Relaxed point defects in Fe3Co (P4/mmm)

Each is one defect in a periodic cell, named by the atoms that it adds and removes. Nearby atoms may have rearranged, and its site needn't be the most stable one. Unless it was free, the lattice is the bulk crystal's, which may come from another functional.

One Fe vacancy (Co16Fe47, net moment 157.5 μB), relaxed in r2SCAN:
63
Lattice="5.6676 5.6676 -5.7304 5.6676 -5.6676 -5.7304 -5.6676 -5.6676 -5.7304" pbc="T T T"
Fe 4.3 -4.3 -15.776
Fe 4.246 -4.246 -12.927
Fe 2.835 -5.668 -11.461
Fe 2.819 -2.819 -11.461
Fe 5.668 -2.835 -11.461
Fe -1.422 -7.084 -9.991
Fe 1.422 -7.084 -9.991
Fe -1.422 -4.251 -9.991
Fe 1.422 -4.251 -9.991
Fe 4.246 -4.246 -9.994
Fe -1.368 -1.368 -10.046
Fe 1.368 -1.368 -10.046
Fe 4.251 -1.422 -9.991
Fe 7.084 -1.422 -9.991
Fe 1.368 1.368 -10.046
Fe 4.251 1.422 -9.991
Fe 7.084 1.422 -9.991
Co 0 -8.513 -8.609
Co 0 -5.668 -8.596
Co 2.846 -5.668 -8.583
Co 0 -2.822 -8.609
Co 2.834 -2.834 -8.596
Co 5.668 -2.846 -8.583
Co 0 0 -8.567
Co 2.822 0 -8.609
Co 5.668 0 -8.596
Co 8.513 0 -8.609
Fe -1.416 -7.09 -7.2
Fe 1.416 -7.09 -7.2
Fe -1.416 -4.246 -7.2
Fe 1.416 -4.246 -7.2
Fe -1.422 -1.422 -7.197
Fe 1.422 -1.422 -7.197
Fe 4.246 -1.416 -7.2
Fe 7.09 -1.416 -7.2
Fe 1.422 1.422 -7.197
Fe 4.246 1.416 -7.2
Fe 7.09 1.416 -7.2
Fe 4.3 -4.3 -7.145
Fe -2.793 -5.668 -5.73
Fe 0 -5.668 -5.73
Fe 2.793 -5.668 -5.73
Fe -2.849 -2.849 -5.73
Fe 0 -2.833 -5.73
Fe 2.849 -2.849 -5.73
Fe 5.668 -2.793 -5.73
Fe 0 0 -5.73
Fe 2.833 0 -5.73
Fe 5.668 0 -5.73
Fe 2.849 2.849 -5.73
Fe 5.668 2.793 -5.73
Fe -1.422 -1.422 -4.264
Fe 1.422 -1.422 -4.264
Fe 1.422 1.422 -4.264
Co -2.834 -2.834 -2.865
Co 0 -2.822 -2.852
Co 2.834 -2.834 -2.865
Co 0 0 -2.893
Co 2.822 0 -2.852
Co 2.834 2.834 -2.865
Fe -1.368 -1.368 -1.415
Fe 1.368 -1.368 -1.415
Fe 1.368 1.368 -1.415

One Co vacancy (Co15Fe48, net moment 158.9 μB), relaxed in r2SCAN:
63
Lattice="5.6676 5.6676 -5.7304 5.6676 -5.6676 -5.7304 -5.6676 -5.6676 -5.7304" pbc="T T T"
Fe 4.302 -4.302 -15.679
Co 2.846 -2.846 -14.326
Fe 4.302 -4.302 -12.973
Fe 0 -8.512 -11.451
Fe 2.844 -5.668 -11.471
Fe 0 -2.823 -11.451
Fe 2.834 -2.834 -11.461
Fe 5.668 -2.844 -11.471
Fe 2.823 0 -11.451
Fe 8.512 0 -11.451
Fe -1.42 -7.085 -10
Fe 1.42 -7.085 -10
Fe -1.42 -4.25 -10
Fe 1.42 -4.25 -10
Fe 4.245 -4.245 -9.992
Fe 4.25 -1.42 -10
Fe 7.085 -1.42 -10
Fe 4.25 1.42 -10
Fe 7.085 1.42 -10
Fe -1.366 -1.366 -9.949
Fe 1.366 -1.366 -9.949
Fe 1.366 1.366 -9.949
Co 0 -8.471 -8.596
Co -2.832 -5.668 -8.596
Co 0 -5.668 -8.596
Co 2.832 -5.668 -8.596
Co 0 -2.864 -8.596
Co -2.822 -2.822 -8.596
Co 2.822 -2.822 -8.596
Co 5.668 -2.832 -8.596
Co 2.864 0 -8.596
Co 5.668 0 -8.596
Co 8.471 0 -8.596
Co 2.822 2.822 -8.596
Co 5.668 2.832 -8.596
Fe -1.42 -7.085 -7.191
Fe 1.42 -7.085 -7.191
Fe -1.42 -4.25 -7.191
Fe 1.42 -4.25 -7.191
Fe 4.245 -4.245 -7.2
Fe -1.366 -1.366 -7.242
Fe 1.366 -1.366 -7.242
Fe 4.25 -1.42 -7.191
Fe 7.085 -1.42 -7.191
Fe 1.366 1.366 -7.242
Fe 4.25 1.42 -7.191
Fe 7.085 1.42 -7.191
Fe 0 -5.668 -5.73
Fe -2.834 -2.834 -5.73
Fe 0 -2.823 -5.741
Fe 2.834 -2.834 -5.73
Fe 0 0 -5.692
Fe 2.823 0 -5.741
Fe 5.668 0 -5.73
Fe 2.834 2.834 -5.73
Fe -1.422 -1.422 -4.261
Fe 1.422 -1.422 -4.261
Fe 1.422 1.422 -4.261
Co 0 0 -2.865
Fe -1.422 -1.422 -1.469
Fe 1.422 -1.422 -1.469
Fe 1.422 1.422 -1.469
Fe 0 0 -0.038
